Relaxed surfaces of GaAl3Sb4 (I-42m)

Miller indices refer to the conventional cell with roughly a = 6.2 Å, c = 12.3 Å. A slab's termination, or an adsorbate's site, needn't be the most stable one. Unless it was free, the lattice is the bulk crystal's, which may come from another functional.

A (102) slab with N added as an adsorbate (12 Al, 4 Ga, 1 N and 16 Sb atoms, net moment 1 μB), relaxed in RPBE with the first 16 atoms held:
33
Lattice="6.2771 0 0 0 17.7597 0 0 0 20.9445" pbc="T T F"
Sb 1.528 0.002 5.611
Sb 1.538 4.436 5.6
Sb 1.543 8.876 5.603
Sb 1.541 13.326 5.608
Ga 2.83 11.101 6.449
Al 2.804 2.219 6.467
Al 2.798 6.653 6.473
Al 2.803 15.547 6.474
Ga 0.178 0.002 7.99
Al 0.193 4.439 7.97
Al 0.19 8.874 7.97
Al 0.194 13.324 7.977
Sb 4.867 2.229 8.188
Sb 4.879 6.656 8.169
Sb 4.886 11.1 8.193
Sb 4.87 15.535 8.19
Sb 1.747 0.006 10.27
Sb 1.698 4.42 10.252
Sb 1.626 8.864 10.276
Sb 1.834 13.272 10.31
Ga 3.245 6.656 10.437
Al 3.324 2.231 10.469
Al 3.399 10.931 10.492
Al 3.352 15.549 10.481
Al 5.646 8.845 11.786
N 4.602 10.37 11.776
Al 5.937 0.136 11.943
Al 5.906 4.51 11.966
Ga 6.171 13.594 12.188
Sb 4.66 2.304 12.846
Sb 4.547 6.655 12.84
Sb 4.689 15.717 12.858
Sb 5.417 11.3 13.454

A (102) slab with N added as an adsorbate (12 Al, 4 Ga, 1 N and 16 Sb atoms, net moment 0.5 μB), relaxed in RPBE with the first 16 atoms held:
33
Lattice="6.2771 0 0 0 17.7597 0 0 0 20.9445" pbc="T T F"
Sb 1.528 0.002 5.611
Sb 1.538 4.436 5.6
Sb 1.543 8.876 5.603
Sb 1.541 13.326 5.608
Ga 2.83 11.101 6.449
Al 2.804 2.219 6.467
Al 2.798 6.653 6.473
Al 2.803 15.547 6.474
Ga 0.178 0.002 7.99
Al 0.193 4.439 7.97
Al 0.19 8.874 7.97
Al 0.194 13.324 7.977
Sb 4.867 2.229 8.188
Sb 4.879 6.656 8.169
Sb 4.886 11.1 8.193
Sb 4.87 15.535 8.19
Sb 1.698 0.113 10.318
Sb 1.701 4.326 10.286
Sb 1.679 8.855 10.268
Sb 1.692 13.349 10.268
Al 3.472 2.218 10.508
Ga 3.272 6.604 10.454
Al 3.29 11.096 10.458
Al 3.268 15.604 10.457
N 4.946 2.225 11.701
Al 5.865 0.494 12.009
Al 5.888 3.951 11.999
Al 5.847 8.729 11.966
Ga 5.859 13.459 11.998
Sb 4.641 6.391 12.75
Sb 4.654 11.08 12.804
Sb 4.623 15.807 12.762
Sb 5.466 2.231 14

A (102) slab with N added as an adsorbate (12 Al, 4 Ga, 1 N and 16 Sb atoms, net moment 1 μB), relaxed in RPBE with the first 16 atoms held:
33
Lattice="6.2771 0 0 0 17.7597 0 0 0 20.9445" pbc="T T F"
Sb 1.528 0.002 5.611
Sb 1.538 4.436 5.6
Sb 1.543 8.876 5.603
Sb 1.541 13.326 5.608
Ga 2.83 11.101 6.449
Al 2.804 2.219 6.467
Al 2.798 6.653 6.473
Al 2.803 15.547 6.474
Ga 0.178 0.002 7.99
Al 0.193 4.439 7.97
Al 0.19 8.874 7.97
Al 0.194 13.324 7.977
Sb 4.867 2.229 8.188
Sb 4.879 6.656 8.169
Sb 4.886 11.1 8.193
Sb 4.87 15.535 8.19
Sb 1.719 13.335 10.247
Sb 1.747 -0.001 10.27
Sb 1.799 4.464 10.311
Sb 1.614 8.923 10.282
Al 3.266 11.103 10.446
Al 3.354 2.211 10.48
Ga 3.339 6.816 10.454
Al 3.325 15.537 10.472
N 4.582 7.39 11.814
Al 5.639 8.901 11.81
Al 5.938 17.639 11.946
Ga 5.936 13.255 11.986
Al 6.137 4.152 12.174
Sb 4.552 11.112 12.843
Sb 4.671 15.468 12.847
Sb 4.666 2.043 12.87
Sb 5.458 6.459 13.458

A (102) slab (12 Al, 4 Ga and 16 Sb atoms), relaxed in RPBE with the first 16 atoms held:
32
Lattice="6.2771 0 0 0 17.7597 0 0 0 20.9445" pbc="T T F"
Sb 1.528 0.002 5.611
Sb 1.538 4.436 5.6
Sb 1.543 8.876 5.603
Sb 1.541 13.326 5.608
Ga 2.83 11.101 6.449
Al 2.804 2.219 6.467
Al 2.798 6.653 6.473
Al 2.803 15.547 6.474
Ga 0.178 0.002 7.99
Al 0.193 4.439 7.97
Al 0.19 8.874 7.97
Al 0.194 13.324 7.977
Sb 4.867 2.229 8.188
Sb 4.879 6.656 8.169
Sb 4.886 11.1 8.193
Sb 4.87 15.535 8.19
Sb 1.752 13.319 10.247
Sb 1.738 0.005 10.277
Sb 1.728 4.432 10.254
Sb 1.733 8.881 10.252
Al 3.327 2.221 10.469
Ga 3.318 6.656 10.453
Al 3.329 11.092 10.462
Al 3.325 15.547 10.469
Al 5.93 0.008 11.968
Al 5.942 4.441 11.973
Al 5.941 8.873 11.964
Ga 5.97 13.322 11.983
Sb 4.673 2.226 12.837
Sb 4.67 6.658 12.83
Sb 4.685 11.097 12.825
Sb 4.681 15.541 12.835
